Relaxed surfaces of TeW2Zn3O12 (P2/c)

Miller indices refer to the conventional cell with roughly a = 4.7 Å, b = 5.7 Å, c = 14.9 Å, beta = 91.3°. A slab's termination, or an adsorbate's site, needn't be the most stable one. Unless it was free, the lattice is the bulk crystal's, which may come from another functional.

A (010) slab (48 O, 4 Te, 8 W and 12 Zn atoms), relaxed in r2SCAN:
72
Lattice="4.6795 0 0 0.4096 14.8586 0 0 0 24.8004" pbc="T T F"
O 1.157 0.35 7.414
O 3.605 2.164 7.379
O 1.279 5.265 7.379
O 3.728 7.079 7.414
O 1.413 10.266 7.36
O 3.881 12.022 7.36
Zn 2.442 3.715 7.942
Zn 2.532 8.766 7.892
Zn 2.762 13.522 7.892
W 4.673 1.207 8.435
W 0.212 6.223 8.435
Te 0.307 11.144 8.556
O 1.288 7.66 8.931
O 4.006 14.628 8.931
O 1.093 2.759 8.988
O 3.791 4.67 8.988
O 3.929 9.574 8.962
O 1.365 12.714 8.962
O 1.008 0.279 10.14
O 3.712 2.164 10.144
O 1.173 5.266 10.144
O 3.876 7.15 10.14
O 1.287 10.216 10.131
O 4.007 12.072 10.131
Te 0.102 3.715 10.508
W 4.891 8.65 10.608
W 0.403 13.638 10.608
Zn 2.342 1.263 11.344
Zn 2.543 6.166 11.344
Zn 2.647 11.144 11.504
O 1.267 2.917 11.728
O 3.617 4.512 11.728
O 1.442 7.899 11.662
O 3.738 9.404 11.723
O 1.556 12.883 11.723
O 3.852 14.389 11.662
O 1.237 0.469 13.138
O 3.533 1.975 13.077
O 1.352 5.454 13.077
O 3.648 6.96 13.138
O 1.472 10.346 13.073
O 3.822 11.941 13.073
Zn 2.442 3.715 13.296
Zn 2.546 8.692 13.457
Zn 2.748 13.596 13.457
W 4.686 1.221 14.192
W 0.198 6.208 14.192
Te 0.307 11.144 14.293
O 1.082 2.787 14.669
O 3.802 4.642 14.669
O 1.213 7.708 14.661
O 3.916 9.593 14.656
O 1.378 12.695 14.656
O 4.081 14.58 14.661
O 3.724 2.145 15.838
O 1.161 5.285 15.838
O 1.298 10.189 15.813
O 3.996 12.099 15.813
O 1.083 0.231 15.869
O 3.801 7.199 15.869
Te 0.102 3.715 16.245
W 4.877 8.636 16.365
W 0.417 13.652 16.365
Zn 2.327 1.336 16.909
Zn 2.557 6.093 16.909
Zn 2.647 11.144 16.859
O 1.209 2.837 17.441
O 3.676 4.593 17.441
O 1.362 7.779 17.387
O 3.81 9.593 17.422
O 1.484 12.694 17.422
O 3.932 14.508 17.387
